Relaxed crystal structures

GeSe (Pca21), relaxed in r2SCAN+D4:
{"group": "Pca2_1", "cell": {"a": 11.372, "b": 14.577, "c": 5.941}, "sites": [["Ge", "4a", 0.1322, 0.0763, 0.171], ["Ge", "4a", 0.1315, 0.2746, 0.7659], ["Ge", "4a", 0.133, 0.4751, 0.3642], ["Ge", "4a", 0.1287, 0.6748, 0.9704], ["Ge", "4a", 0.1346, 0.875, 0.5554], ["Se", "4a", 0.1515, 0.049, 0.5943], ["Se", "4a", 0.1492, 0.2503, 0.1899], ["Se", "4a", 0.1472, 0.449, 0.7891], ["Se", "4a", 0.1526, 0.6499, 0.3964], ["Se", "4a", 0.1453, 0.849, 0.98]]}

GeTe (Pca21), relaxed in r2SCAN+D4:
{"group": "Pca2_1", "cell": {"a": 12.034, "b": 15.579, "c": 6.318}, "sites": [["Ge", "4a", 0.1307, 0.0787, 0.16], ["Ge", "4a", 0.1338, 0.2764, 0.7529], ["Ge", "4a", 0.1353, 0.4771, 0.3461], ["Ge", "4a", 0.1307, 0.6753, 0.9503], ["Ge", "4a", 0.1337, 0.8775, 0.5439], ["Te", "4a", 0.1471, 0.0522, 0.5899], ["Te", "4a", 0.1418, 0.2544, 0.1846], ["Te", "4a", 0.1391, 0.453, 0.7777], ["Te", "4a", 0.1464, 0.653, 0.3823], ["Te", "4a", 0.1421, 0.8506, 0.9727]]}

Ge29Se27 (Cm), relaxed in r2SCAN+D4:
{"group": "Cm", "cell": {"a": 29.143, "b": 4.086, "c": 26.483, "beta": 86.13}, "sites": [["Ge", "2a", 0.0232, 0, 0], ["Ge", "2a", 0.02, 0, 0.1398], ["Ge", "2a", 0.0157, 0, 0.2756], ["Ge", "2a", 0.0078, 0, 0.4129], ["Ge", "2a", 1.0003, 0, 0.5509], ["Ge", "2a", 0.9929, 0, 0.685], ["Ge", "2a", 0.4759, 0, 0.0081], ["Ge", "2a", 0.4733, 0, 0.143], ["Ge", "2a", 0.4683, 0, 0.2774], ["Ge", "2a", 0.461, 0, 0.4138], ["Ge", "2a", 0.4526, 0, 0.5512], ["Ge", "2a", 0.4467, 0, 0.6839], ["Ge", "2a", 0.9454, 0, 0.8111], ["Ge", "2a", 0.0751, 0, 0.9192], ["Ge", "2a", 0.6773, 0, 0.8846], ["Ge", "2a", 0.6819, 0, 0.749], ["Ge", "2a", 0.6884, 0, 0.6141], ["Ge", "2a", 0.6962, 0, 0.4767], ["Ge", "2a", 0.7025, 0, 0.3385], ["Ge", "2a", 0.7089, 0, 0.2034], ["Ge", "2a", 0.2241, 0, 0.891], ["Ge", "2a", 0.2284, 0, 0.7498], ["Ge", "2a", 0.2358, 0, 0.6139], ["Ge", "2a", 0.243, 0, 0.4763], ["Ge", "2a", 0.2501, 0, 0.338], ["Ge", "2a", 0.2552, 0, 0.2042], ["Ge", "2a", 0.755, 0, 0.0769], ["Ge", "2a", 0.2767, 0, 0.9645], ["Ge", "2a", 0.8754, 0, 0.9856], ["Se", "2a", 0.0729, 0, 0.0684], ["Se", "2a", 0.0714, 0, 0.2057], ["Se", "2a", 0.0645, 0, 0.344], ["Se", "2a", 0.0564, 0, 0.4812], ["Se", "2a", 0.0512, 0, 0.6175], ["Se", "2a", 0.4209, 0, 0.0788], ["Se", "2a", 0.4174, 0, 0.2117], ["Se", "2a", 0.412, 0, 0.3461], ["Se", "2a", 0.4045, 0, 0.4824], ["Se", "2a", 0.3946, 0, 0.6187], ["Se", "2a", 0.0211, 0, 0.7656], ["Se", "2a", 0.4047, 0, 0.7644], ["Se", "2a", 0.6205, 0, 0.9561], ["Se", "2a", 0.6262, 0, 0.8181], ["Se", "2a", 0.6314, 0, 0.6825], ["Se", "2a", 0.6397, 0, 0.5456], ["Se", "2a", 0.6471, 0, 0.4088], ["Se", "2a", 0.6514, 0, 0.2719], ["Se", "2a", 0.2769, 0, 0.8175], ["Se", "2a", 0.2853, 0, 0.6813], ["Se", "2a", 0.2918, 0, 0.5445], ["Se", "2a", 0.2987, 0, 0.4067], ["Se", "2a", 0.3074, 0, 0.2696], ["Se", "2a", 0.6796, 0, 0.1232], ["Se", "2a", 0.2961, 0, 0.1229], ["Se", "2a", 0.8194, 0, 0.9191], ["Se", "2a", 0.4221, 0, 0.942]]}

GeSe (Pnnm), relaxed in r2SCAN+D4:
{"group": "Pnnm", "cell": {"a": 11.509, "b": 13.459, "c": 3.752}, "sites": [["Ge", "4g", 0.5689, 0.6728, 0], ["Ge", "4g", 0.1751, 0.3204, 0], ["Ge", "4g", 0.125, -0.0122, 0], ["Se", "4g", 0.9491, 0.2975, 0], ["Se", "4g", 0.34, 0.948, 0], ["Se", "4g", 0.3574, 0.6144, 0]]}

GeSe (Pnma), no spin, relaxed in r2SCAN+D4:
{"group": "Pnma", "cell": {"a": 11.175, "b": 3.678, "c": 14.996}, "sites": [["Ge", "4c", 0.5347, 0.25, 0.6947], ["Ge", "4c", 0.2042, 0.25, 0.3512], ["Ge", "4c", 0.131, 0.25, 1.032], ["Se", "4c", 0.9845, 0.25, 0.3086], ["Se", "4c", 0.3384, 0.25, 0.9648], ["Se", "4c", 0.3166, 0.25, 0.643]]}
